Na3CaYSe4 (P-43m)

The formula and the starting structure were drawn at random, so another structure may well be more stable.

How was it computed?
Structure relaxed by PBEsol in the program VASP. Also run on that structure: G0W0@PBE (VASP) and rSCAN (GPAW). Relaxed separately: the machine-learned potential SevenNet-l3i5.

Computing times, on virtual CPUs of a shared server
Method | k-points | One run
PBEsol (VASP) | 4×4×4 | not given
rSCAN (GPAW) | 4×4×4 | 6.1 min on 2 CPUs
HSE06@PBE (GPAW) | 2×2×2 | 54 s on 2 CPUs
G0W0@PBE (VASP) | 2×2×2 | not given
SevenNet-l3i5 | n/a | under 1 s on 1 CPU
One run is the wall time to compute the 9-atom cell from scratch, at fixed geometry with those k-points, plus any analysis of its bands, orbitals and charges, which differs between methods.

The G0W0@PBE gap is rough, as its k-mesh is coarse.

Where are the atoms?
The crystal is cubic (P-43m). Its primitive cell in extended XYZ format, in Å:
9
Lattice="0 -6.4814 0 6.4814 0 0 0 0 6.4814" pbc="T T T"
Na 3.241 0 0
Na 0 -3.241 0
Na 0 0 3.241
Ca 0 0 0
Se 4.836 -1.646 1.646
Se 1.646 -4.836 1.646
Se 4.836 -4.836 4.836
Se 1.646 -1.646 4.836
Y 3.241 -3.241 3.241

Y has 4 Se at 2.76 Å.

What is known of its stability?
At 0 K, PBEsol finds no imaginary vibration at the zone centre.

What does the calculation predict?
Property | Method and value
Band gap (eV) | PBEsol gives 2.46, G0W0@PBE gives 3.94, rSCAN gives 3.05
Formation energy (eV/atom) | PBEsol gives −1.227, SevenNet-l3i5 gives −1.280
Volume per atom (Å³) | PBEsol gives 30.25, SevenNet-l3i5 gives 31.47
Mean static permittivity | PBEsol gives 7.6
Bulk modulus (GPa) | PBEsol gives 36, SevenNet-l3i5 gives 32
Harmonic-mean electron mass (m_e) | PBEsol gives 0.375
Harmonic-mean hole mass (m_e) | PBEsol gives 1.13
Long-wavelength refractive index | PBEsol gives 2.09
Shear modulus (GPa) | PBEsol gives 9, SevenNet-l3i5 gives 11
Debye temperature from elasticity (K) | PBEsol gives 186, SevenNet-l3i5 gives 205

In PBEsol the gap is indirect; the valence edge is mainly Se p; the conduction edge is mainly Se s and Y s.